Relaxed structures from a DFT study of SiHCl2 adsorbed on Si-terminated C54-TiSi2(111) precovered with 3.7 N(CH3)2 per nm²

They can include metastable forms and reference structures, such as a clean host or a free molecule. Learned potentials proposed many of the starting structures, and made any amorphous part.

A slab (C10Cl2H31N5Si49Ti24), relaxed in rev-vdW-DF2 with the first 30 atoms held:
121
Lattice="11.8869 0 0 -3.2621 11.4608 0 0 0 25" pbc="T T F"
Si 0.07 2.651 6
Si 6.014 2.651 6
Si 2.945 6.471 6
Si 8.889 6.471 6
Si -0.123 10.292 6
Si 5.82 10.292 6
Si 3.042 1.896 6.934
Si 8.986 1.896 6.934
Si -0.026 5.716 6.934
Si 5.917 5.716 6.934
Si 2.849 9.536 6.934
Si 8.792 9.536 6.934
Ti 5.072 0.384 7.256
Ti 11.016 0.384 7.256
Ti 2.004 4.204 7.256
Ti 7.947 4.204 7.256
Ti -1.065 8.024 7.256
Ti 4.879 8.024 7.256
Ti -0.968 3.448 8.19
Ti 4.975 3.448 8.19
Ti 1.907 7.269 8.19
Ti 7.85 7.269 8.19
Ti -1.162 11.089 8.19
Ti 4.782 11.089 8.19
Si 1.062 1.936 8.512
Si 7.005 1.936 8.512
Si 3.937 5.757 8.512
Si 9.88 5.757 8.512
Si 0.868 9.577 8.512
Si 6.812 9.577 8.512
Si 0.914 5.015 9.445
Si -2.164 8.85 9.433
Si 3.791 8.853 9.438
Si 3.987 1.202 9.452
Si 9.933 1.214 9.451
Si 6.869 5.023 9.46
Si 2.93 3.455 9.722
Si 8.865 3.459 9.74
Si -0.142 7.272 9.733
Si 5.799 7.272 9.706
Si 2.727 11.109 9.734
Si 8.684 11.097 9.725
Si 8.774 6.535 10.543
Si -0.038 2.693 10.594
Si 5.902 2.726 10.576
Si 2.81 6.498 10.572
Si -0.228 10.365 10.563
Si 5.7 10.354 10.552
Ti 2.006 1.189 11.143
Ti 7.943 1.192 11.125
Ti -1.087 4.985 11.091
Ti 4.861 5.023 11.141
Ti 1.818 8.81 11.116
Ti 7.735 8.845 11.155
Ti 4.723 8.02 11.846
Ti 10.91 0.395 11.886
Ti 1.886 4.192 11.893
Ti 4.986 0.383 12.003
Ti 7.863 4.234 11.995
Ti -1.127 8.018 11.997
Si 9.944 2.717 12.211
Si 3.934 2.751 12.236
Si 0.864 6.486 12.222
Si 6.737 6.563 12.191
Si 3.802 10.349 12.194
Si -2.212 10.392 12.233
Si 6.263 2.388 12.925
Si 9.068 6.403 12.904
Si 0.108 10.007 12.915
Si 6.06 10.047 13.05
Si 3.15 6.363 13.14
Si 0.31 2.537 13.2
N 7.092 3.494 14.096
N 0.947 11.056 14.109
H 2.597 0.96 14.286
H 5.477 4.866 14.285
H 8.589 2.033 14.463
Si -0.518 7.504 14.481
H 2.498 9.638 14.488
H 8 8.772 14.638
H 10.525 0.907 14.814
H 5.021 7.672 14.763
N 6.263 9.947 14.793
C 3.404 0.541 14.898
N 0.329 2.147 14.903
C 6.281 4.433 14.892
N 3.366 6.375 14.875
C 8.086 2.856 14.986
H 0.888 7.565 14.99
C 1.921 10.41 15.015
H 4.703 11.284 15.198
H 4.049 1.364 15.252
H 2.127 3.146 15.302
H 8.844 3.597 15.288
H 1.67 5.232 15.325
H 6.926 5.245 15.267
Cl -1.115 5.639 15.421
C 7.316 9.164 15.404
H 2.612 11.181 15.391
C 4.371 7.196 15.513
C 11.227 1.318 15.553
C 5.396 10.621 15.733
H 2.962 0.027 15.769
C 1.285 2.696 15.842
H 5.83 3.913 15.76
C 2.517 5.705 15.833
H 7.592 2.456 15.891
Cl -1.326 8.883 15.938
H 1.397 9.949 15.87
H 6.907 8.304 15.971
H 11.712 0.466 16.068
H 3.896 7.992 16.119
H 7.91 9.772 16.106
H 5.003 6.597 16.198
H 10.656 1.891 16.31
H 4.801 9.905 16.331
H 3.081 4.932 16.393
H 5.982 11.232 16.445
H 1.676 1.899 16.502
H 0.823 3.469 16.485
H 2.108 6.423 16.57

A slab (C10Cl2H31N5Si49Ti24), relaxed in rev-vdW-DF2 with the first 30 atoms held:
121
Lattice="11.8869 0 0 -3.2621 11.4608 0 0 0 25" pbc="T T F"
Si 0.07 2.651 6
Si 6.014 2.651 6
Si 2.945 6.471 6
Si 8.889 6.471 6
Si -0.123 10.292 6
Si 5.82 10.292 6
Si 3.042 1.896 6.934
Si 8.986 1.896 6.934
Si -0.026 5.716 6.934
Si 5.917 5.716 6.934
Si 2.849 9.536 6.934
Si 8.792 9.536 6.934
Ti 5.072 0.384 7.256
Ti 11.016 0.384 7.256
Ti 2.004 4.204 7.256
Ti 7.947 4.204 7.256
Ti -1.065 8.024 7.256
Ti 4.879 8.024 7.256
Ti -0.968 3.448 8.19
Ti 4.975 3.448 8.19
Ti 1.907 7.269 8.19
Ti 7.85 7.269 8.19
Ti -1.162 11.089 8.19
Ti 4.782 11.089 8.19
Si 1.062 1.936 8.512
Si 7.005 1.936 8.512
Si 3.937 5.757 8.512
Si 9.88 5.757 8.512
Si 0.868 9.577 8.512
Si 6.812 9.577 8.512
Si -2.164 8.849 9.435
Si 3.788 8.852 9.444
Si 3.982 1.203 9.453
Si 9.934 1.215 9.456
Si 0.911 5.023 9.452
Si 6.867 5.022 9.454
Si 2.927 3.457 9.723
Si 8.863 3.457 9.734
Si -0.139 7.278 9.744
Si 5.797 7.273 9.713
Si 2.728 11.108 9.735
Si 8.678 11.095 9.721
Si 8.767 6.532 10.525
Si -0.039 2.699 10.576
Si 5.898 2.721 10.564
Si 2.811 6.503 10.573
Si 5.697 10.346 10.562
Si -0.216 10.37 10.565
Ti 7.927 1.184 11.1
Ti -1.088 4.988 11.115
Ti 4.869 5.016 11.138
Ti 1.817 8.82 11.136
Ti 1.992 1.185 11.154
Ti 7.737 8.834 11.155
Ti 10.914 0.385 11.896
Ti 1.876 4.198 11.894
Ti 4.706 8.012 11.861
Ti 4.994 0.398 11.995
Ti 7.869 4.232 11.991
Ti -1.108 8.021 12.02
Si 9.917 2.699 12.171
Si 3.932 2.759 12.216
Si 0.888 6.495 12.235
Si 6.735 6.563 12.205
Si -2.203 10.378 12.199
Si 3.818 10.36 12.21
Si 6.256 2.416 12.918
Si 9.059 6.409 12.884
Si 0.092 10.061 12.938
Si 3.208 6.275 13.136
Si 6.075 10.014 13.073
Si 0.311 2.495 13.168
N 7.173 3.438 14.101
N 0.948 11.131 14.112
H 2.643 1.104 14.3
H 8.584 1.866 14.392
H 5.638 4.887 14.376
Si -0.679 7.49 14.543
H 2.462 9.677 14.494
H 8.041 8.696 14.614
H 0.102 0.042 14.654
N 3.472 6.071 14.85
N 6.273 9.817 14.81
C 3.451 0.664 14.895
N 0.287 2.133 14.889
C 8.147 2.709 14.946
C 6.442 4.404 14.944
H 2.493 4.223 14.972
H 4.582 7.846 14.986
C 1.925 10.484 15.012
H 0.645 7.096 15.145
H 4.132 1.474 15.211
H 8.958 3.39 15.25
H 7.139 5.174 15.311
H 4.702 11.121 15.277
H 2.653 11.243 15.34
C -0.046 0.824 15.415
C 7.335 9.02 15.392
H 0.303 4.158 15.469
C 2.923 4.989 15.635
Cl 10.011 5.947 15.559
C 4.134 7.084 15.644
H 3.018 0.188 15.791
H 10.788 0.783 15.757
H 6 3.886 15.818
C 5.393 10.432 15.781
H 7.647 2.32 15.854
C 0.201 3.161 15.91
H 6.936 8.113 15.889
Cl -1.159 9.081 15.924
H 1.415 10.069 15.897
H 7.899 9.596 16.146
H 3.711 4.508 16.247
H 0.599 0.577 16.28
H 2.133 5.344 16.324
H 4.942 6.642 16.261
H 3.424 7.584 16.334
H 4.795 9.682 16.334
H -0.78 3.124 16.423
H 5.97 11.007 16.53
H 0.983 3.024 16.683

A slab (C10Cl2H31N5Si49Ti24), relaxed in rev-vdW-DF2 with the first 30 atoms held:
121
Lattice="11.8869 0 0 -3.2621 11.4608 0 0 0 25" pbc="T T F"
Si 0.07 2.651 6
Si 6.014 2.651 6
Si 2.945 6.471 6
Si 8.889 6.471 6
Si -0.123 10.292 6
Si 5.82 10.292 6
Si 3.042 1.896 6.934
Si 8.986 1.896 6.934
Si -0.026 5.716 6.934
Si 5.917 5.716 6.934
Si 2.849 9.536 6.934
Si 8.792 9.536 6.934
Ti 5.072 0.384 7.256
Ti 11.016 0.384 7.256
Ti 2.004 4.204 7.256
Ti 7.947 4.204 7.256
Ti -1.065 8.024 7.256
Ti 4.879 8.024 7.256
Ti -0.968 3.448 8.19
Ti 4.975 3.448 8.19
Ti 1.907 7.269 8.19
Ti 7.85 7.269 8.19
Ti -1.162 11.089 8.19
Ti 4.782 11.089 8.19
Si 1.062 1.936 8.512
Si 7.005 1.936 8.512
Si 3.937 5.757 8.512
Si 9.88 5.757 8.512
Si 0.868 9.577 8.512
Si 6.812 9.577 8.512
Si -2.163 8.849 9.435
Si 3.788 8.852 9.444
Si 3.983 1.203 9.453
Si 9.933 1.215 9.455
Si 0.911 5.022 9.452
Si 6.867 5.022 9.454
Si 2.927 3.457 9.723
Si 8.863 3.457 9.733
Si -0.139 7.278 9.744
Si 5.798 7.273 9.714
Si 2.728 11.108 9.736
Si 8.678 11.095 9.722
Si 8.768 6.532 10.525
Si -0.038 2.698 10.577
Si 5.898 2.72 10.564
Si 2.813 6.504 10.574
Si 5.697 10.345 10.563
Si -0.215 10.37 10.565
Ti 7.926 1.184 11.099
Ti -1.088 4.987 11.114
Ti 4.87 5.015 11.139
Ti 1.818 8.821 11.135
Ti 1.992 1.184 11.153
Ti 7.737 8.834 11.155
Ti 10.915 0.384 11.897
Ti 1.876 4.197 11.894
Ti 4.706 8.011 11.863
Ti 4.993 0.399 11.995
Ti 7.871 4.231 11.991
Ti -1.106 8.02 12.019
Si 9.917 2.697 12.168
Si 3.932 2.76 12.217
Si 0.891 6.494 12.235
Si 6.736 6.563 12.205
Si -2.202 10.377 12.199
Si 3.818 10.36 12.212
Si 6.255 2.419 12.919
Si 9.062 6.408 12.884
Si 0.094 10.059 12.938
Si 3.212 6.268 13.136
Si 6.075 10.01 13.075
Si 0.306 2.501 13.17
N 7.184 3.43 14.103
N 0.939 11.135 14.113
H 2.623 1.096 14.291
H 8.581 1.845 14.382
H 5.663 4.891 14.388
Si -0.664 7.484 14.54
H 2.461 9.691 14.504
H 0.022 0.046 14.619
H 8.04 8.687 14.613
N 3.487 6.052 14.847
N 6.263 9.795 14.812
C 3.432 0.664 14.891
N 0.271 2.126 14.886
C 8.156 2.69 14.941
H 2.523 4.196 14.962
C 6.465 4.399 14.953
H 4.586 7.832 14.991
C 1.917 10.496 15.018
H 0.667 7.111 15.138
H 4.106 1.48 15.208
H 8.975 3.363 15.241
H 7.171 5.162 15.319
H 4.687 11.091 15.282
H 2.638 11.26 15.349
C -0.092 0.819 15.396
C 7.333 9.007 15.392
H 0.346 4.138 15.499
Cl 10.053 5.919 15.549
C 2.947 4.963 15.628
C 4.144 7.065 15.646
H 2.999 0.187 15.787
H 10.747 0.803 15.754
H 6.023 3.883 15.826
C 5.383 10.407 15.784
H 7.658 2.305 15.85
C 0.235 3.137 15.926
H 6.943 8.099 15.892
Cl -1.163 9.068 15.923
H 1.405 10.078 15.902
H 7.895 9.589 16.143
H 0.558 0.537 16.246
H 3.74 4.484 16.236
H 2.156 5.309 16.32
H 4.954 6.624 16.26
H 3.431 7.558 16.339
H 4.791 9.654 16.34
H -0.733 3.112 16.463
H 5.959 10.985 16.531
H 1.033 2.97 16.677

A slab (C10Cl2H31N5Si49Ti24), relaxed in rev-vdW-DF2 with the first 30 atoms held:
121
Lattice="11.8869 0 0 -3.2621 11.4608 0 0 0 25" pbc="T T F"
Si 0.07 2.651 6
Si 6.014 2.651 6
Si 2.945 6.471 6
Si 8.889 6.471 6
Si -0.123 10.292 6
Si 5.82 10.292 6
Si 3.042 1.896 6.934
Si 8.986 1.896 6.934
Si -0.026 5.716 6.934
Si 5.917 5.716 6.934
Si 2.849 9.536 6.934
Si 8.792 9.536 6.934
Ti 5.072 0.384 7.256
Ti 11.016 0.384 7.256
Ti 2.004 4.204 7.256
Ti 7.947 4.204 7.256
Ti -1.065 8.024 7.256
Ti 4.879 8.024 7.256
Ti -0.968 3.448 8.19
Ti 4.975 3.448 8.19
Ti 1.907 7.269 8.19
Ti 7.85 7.269 8.19
Ti -1.162 11.089 8.19
Ti 4.782 11.089 8.19
Si 1.062 1.936 8.512
Si 7.005 1.936 8.512
Si 3.937 5.757 8.512
Si 9.88 5.757 8.512
Si 0.868 9.577 8.512
Si 6.812 9.577 8.512
Si 3.981 1.203 9.446
Si 9.926 1.193 9.453
Si 0.92 5.02 9.454
Si 6.871 5.031 9.453
Si -2.151 8.841 9.452
Si 3.8 8.841 9.462
Si 8.882 3.448 9.726
Si 2.92 3.464 9.739
Si -0.139 7.27 9.718
Si 5.804 7.281 9.748
Si 2.741 11.094 9.706
Si 8.68 11.087 9.721
Si -0.046 2.727 10.564
Si 5.908 2.707 10.554
Si 8.768 6.53 10.579
Si 2.846 6.565 10.58
Si -0.261 10.322 10.576
Si 5.68 10.33 10.58
Ti 1.998 1.17 11.12
Ti -1.071 5.023 11.14
Ti 4.879 4.999 11.126
Ti 7.949 1.195 11.169
Ti 7.741 8.835 11.15
Ti 1.794 8.857 11.155
Ti 4.964 0.36 11.859
Ti 10.898 0.37 11.891
Ti 7.868 4.23 11.887
Ti -1.181 8.025 11.881
Ti 1.911 4.184 12.011
Ti 4.799 8.046 12.004
Si 4.005 2.685 12.197
Si 6.868 6.527 12.22
Si 0.877 6.563 12.22
Si -2.196 10.336 12.249
Si 3.771 10.381 12.227
Si 9.885 2.737 12.251
Si 0.296 2.335 12.907
Si 3.214 6.157 12.912
Si 6.27 2.409 13.045
Si 6.09 10.101 13.078
Si 0.062 10.215 13.134
Si 9.165 6.323 13.152
N 1.142 3.374 14.117
N 3.985 7.27 14.101
H 2.289 8.539 14.228
H -0.448 4.771 14.314
H 2.649 1.904 14.462
H 5.518 5.852 14.493
H 8.324 1.258 14.584
N 6.582 2.417 14.777
H 2.18 11.068 14.783
C 0.333 4.303 14.925
N 9.276 6.133 14.886
C 3.093 8.159 14.87
N 0.199 10.343 14.88
C 2.101 2.687 15.006
H 7.755 4.696 14.989
C 4.961 6.64 15.016
H -0.999 7.471 15.068
H 4.931 3.63 15.216
H 0.985 5.094 15.335
H 3.667 9.005 15.27
H -1.785 9.785 15.285
Si 6.886 10.177 15.31
C 7.677 1.674 15.371
H 2.823 3.423 15.395
H 5.679 7.392 15.379
H 7.97 9.161 15.503
C 1.36 10.945 15.509
C 5.709 3.057 15.739
C 8.406 5.276 15.659
C -1.694 6.9 15.704
H 2.638 7.61 15.718
Cl 11.049 0.554 15.834
H -0.145 3.766 15.767
C -0.907 10.189 15.804
H 4.377 0.483 15.919
H 1.572 2.226 15.859
H 4.444 6.201 15.89
H 7.302 0.836 15.991
H 8.299 2.317 16.019
H 8.995 4.56 16.268
H 1.724 10.323 16.349
H -1.192 11.16 16.252
H 5.216 2.318 16.399
H 6.271 3.751 16.392
H 7.772 5.861 16.356
H -1.099 6.235 16.36
H 9.651 7.61 16.358
H -0.64 9.505 16.632
Cl 5.59 9.847 16.945

A slab (C10Cl2H31N5Si49Ti24), relaxed in rev-vdW-DF2 with the first 30 atoms held:
121
Lattice="11.8869 0 0 -3.2621 11.4608 0 0 0 25" pbc="T T F"
Si 0.07 2.651 6
Si 6.014 2.651 6
Si 2.945 6.471 6
Si 8.889 6.471 6
Si -0.123 10.292 6
Si 5.82 10.292 6
Si 3.042 1.896 6.934
Si 8.986 1.896 6.934
Si -0.026 5.716 6.934
Si 5.917 5.716 6.934
Si 2.849 9.536 6.934
Si 8.792 9.536 6.934
Ti 5.072 0.384 7.256
Ti 11.016 0.384 7.256
Ti 2.004 4.204 7.256
Ti 7.947 4.204 7.256
Ti -1.065 8.024 7.256
Ti 4.879 8.024 7.256
Ti -0.968 3.448 8.19
Ti 4.975 3.448 8.19
Ti 1.907 7.269 8.19
Ti 7.85 7.269 8.19
Ti -1.162 11.089 8.19
Ti 4.782 11.089 8.19
Si 1.062 1.936 8.512
Si 7.005 1.936 8.512
Si 3.937 5.757 8.512
Si 9.88 5.757 8.512
Si 0.868 9.577 8.512
Si 6.812 9.577 8.512
Si 0.901 5.011 9.435
Si 6.875 5.024 9.443
Si -2.167 8.855 9.431
Si 3.8 8.86 9.444
Si 3.985 1.202 9.454
Si 9.931 1.201 9.464
Si 8.877 3.445 9.712
Si 2.922 3.456 9.69
Si -0.15 7.28 9.736
Si 5.782 7.281 9.72
Si 2.736 11.112 9.741
Si 8.682 11.097 9.733
Si 8.79 6.547 10.528
Si -0.065 2.675 10.592
Si 5.885 2.682 10.562
Si 2.851 6.538 10.57
Si -0.217 10.384 10.59
Si 5.7 10.377 10.577
Ti 1.983 1.201 11.114
Ti -1.083 4.973 11.099
Ti 4.872 4.981 11.079
Ti 1.819 8.835 11.13
Ti 7.927 1.22 11.192
Ti 7.724 8.838 11.161
Ti 10.945 0.421 11.906
Ti 1.874 4.153 11.855
Ti 7.853 4.216 11.863
Ti 4.957 0.408 11.98
Ti -1.123 7.979 12.047
Ti 4.748 8.023 11.977
Si 6.757 6.508 12.117
Si 3.965 2.732 12.194
Si 9.894 2.714 12.243
Si 0.898 6.486 12.16
Si -2.192 10.364 12.211
Si 3.814 10.379 12.223
Si 3.233 6.05 12.904
Si 9.054 6.32 12.892
Si 0.171 9.963 12.95
Si 6.247 2.475 13.067
Si 6.107 10.01 13.067
Si 0.258 2.676 13.209
H 2.126 0.757 14.086
N 4.055 7.154 14.081
N 0.765 11.256 14.069
H 2.341 8.366 14.309
H 5.674 5.81 14.424
Si -0.669 7.233 14.528
H 8.309 9.079 14.545
H 2.65 10.443 14.579
C 2.995 0.612 14.738
H 8.524 2.22 14.748
N 6.493 2.776 14.786
N 6.474 10.092 14.788
C 5.115 6.597 14.947
C 3.167 7.976 14.916
H 3.411 1.599 14.986
N 0.302 2.611 14.952
H 0.628 6.649 15.014
H 10.714 1.136 15.109
H 4.549 3.519 15.129
H 1.809 4.071 15.067
C 1.828 10.981 15.055
H 5.818 7.397 15.23
H 3.736 8.815 15.339
C 7.691 9.517 15.341
H 4.716 11.117 15.311
H 5.486 0.481 15.421
C 7.78 2.625 15.448
Cl 9.989 5.689 15.508
H 2.662 0.112 15.664
C 5.461 3.256 15.686
C 1.163 3.479 15.735
H 2.745 7.382 15.748
C 11.331 1.773 15.76
H 8.155 3.594 15.828
C 5.591 10.654 15.789
H 4.669 6.17 15.863
H 8.298 10.276 15.866
H 1.437 10.394 15.905
Cl -0.88 8.771 16.029
H 7.456 8.716 16.07
H 5.808 4.15 16.234
H 7.693 1.934 16.309
H 0.566 4.184 16.346
H 0.04 1.115 16.424
H 10.664 2.38 16.404
H 5.2 2.491 16.446
H 1.806 2.891 16.419
H 6.104 11.426 16.391
H 5.242 9.876 16.497

A slab (C10H30N5Si48Ti24), relaxed in rev-vdW-DF2 with the first 30 atoms held:
117
Lattice="11.8869 0 0 -3.2621 11.4608 0 0 0 25" pbc="T T F"
Si 0.07 2.651 6
Si 6.014 2.651 6
Si 2.945 6.471 6
Si 8.889 6.471 6
Si -0.123 10.292 6
Si 5.82 10.292 6
Si 3.042 1.896 6.934
Si 8.986 1.896 6.934
Si -0.026 5.716 6.934
Si 5.917 5.716 6.934
Si 2.849 9.536 6.934
Si 8.792 9.536 6.934
Ti 5.072 0.384 7.256
Ti 11.016 0.384 7.256
Ti 2.004 4.204 7.256
Ti 7.947 4.204 7.256
Ti -1.065 8.024 7.256
Ti 4.879 8.024 7.256
Ti -0.968 3.448 8.19
Ti 4.975 3.448 8.19
Ti 1.907 7.269 8.19
Ti 7.85 7.269 8.19
Ti -1.162 11.089 8.19
Ti 4.782 11.089 8.19
Si 1.062 1.936 8.512
Si 7.005 1.936 8.512
Si 3.937 5.757 8.512
Si 9.88 5.757 8.512
Si 0.868 9.577 8.512
Si 6.812 9.577 8.512
Si 0.914 5.021 9.443
Si 3.792 8.844 9.445
Si 3.989 1.201 9.453
Si 9.938 1.209 9.454
Si 6.876 5.027 9.462
Si -2.144 8.831 9.45
Si 2.931 3.453 9.72
Si 8.868 3.458 9.739
Si -0.141 7.274 9.713
Si 5.802 7.271 9.708
Si 2.726 11.104 9.743
Si 8.685 11.085 9.723
Si -0.045 2.705 10.576
Si 5.91 2.736 10.582
Si 2.808 6.497 10.579
Si 8.767 6.504 10.575
Si -0.233 10.365 10.578
Si 5.707 10.353 10.558
Ti 2.001 1.201 11.135
Ti 7.943 1.192 11.128
Ti -1.075 4.999 11.109
Ti 4.866 5.026 11.135
Ti 1.812 8.812 11.127
Ti 7.75 8.839 11.149
Ti 10.927 0.404 11.889
Ti 1.88 4.206 11.883
Ti -1.172 8.03 11.898
Ti 4.739 7.996 11.861
Ti 4.985 0.373 12.022
Ti 7.859 4.229 11.985
Si 9.933 2.713 12.208
Si 3.943 2.755 12.228
Si 0.85 6.51 12.213
Si 6.765 6.556 12.207
Si 3.827 10.341 12.21
Si -2.199 10.389 12.239
Si 6.285 2.367 12.929
Si 9.111 6.396 12.95
Si 0.112 9.974 12.925
Si 6.1 10.006 13.048
Si 0.341 2.504 13.148
Si 3.053 6.509 13.173
N 7.069 3.506 14.108
N 0.953 11.048 14.118
H 5.396 4.807 14.25
H 2.617 0.977 14.3
H 8.627 2.115 14.509
H 2.467 9.591 14.481
H 8.159 8.801 14.573
N 6.417 9.965 14.784
C 3.399 0.518 14.916
N 0.444 2.294 14.883
C 6.206 4.418 14.879
N 3.004 6.59 14.931
H 10.856 0.807 14.956
C 8.074 2.916 15.016
H 4.985 7.297 15.028
C 1.907 10.371 15.017
H 1.99 3.703 15.093
H 0.984 6.027 15.129
H 6.805 5.267 15.25
H 4.793 11.206 15.241
H 4.044 1.316 15.322
H 8.794 3.692 15.328
C 7.505 9.199 15.362
H 2.62 11.112 15.414
C -0.391 1.388 15.636
C 1.325 3.085 15.716
H 5.761 3.892 15.746
C 1.799 6.46 15.728
C 4.122 7.118 15.689
C 5.553 10.602 15.755
H -0.342 11.447 15.761
H 7.585 2.499 15.918
H 1.372 9.908 15.868
H 7.12 8.342 15.953
H 8.118 9.824 16.039
H 1.46 7.447 16.104
H 0.223 0.672 16.22
H 3.858 8.079 16.174
H 10.848 1.932 16.355
H 1.954 2.438 16.359
H 0.752 3.755 16.386
H 5.036 9.859 16.393
H 6.128 11.267 16.427
H 4.428 6.418 16.492
H 1.973 5.812 16.608
